Relaxed crystal structures

YMnPd2Sb2 (P-4m2), relaxed in PBE:
{"group": "P-4m2", "cell": {"a": 4.559, "c": 6.446}, "sites": [["Y", "1a", 0, 0, 0], ["Mn", "1c", 0.5, 0.5, 0.5], ["Pd", "2g", 0, 0.5, 0.2645], ["Sb", "1b", 0.5, 0.5, 0], ["Sb", "1d", 0, 0, 0.5]]}
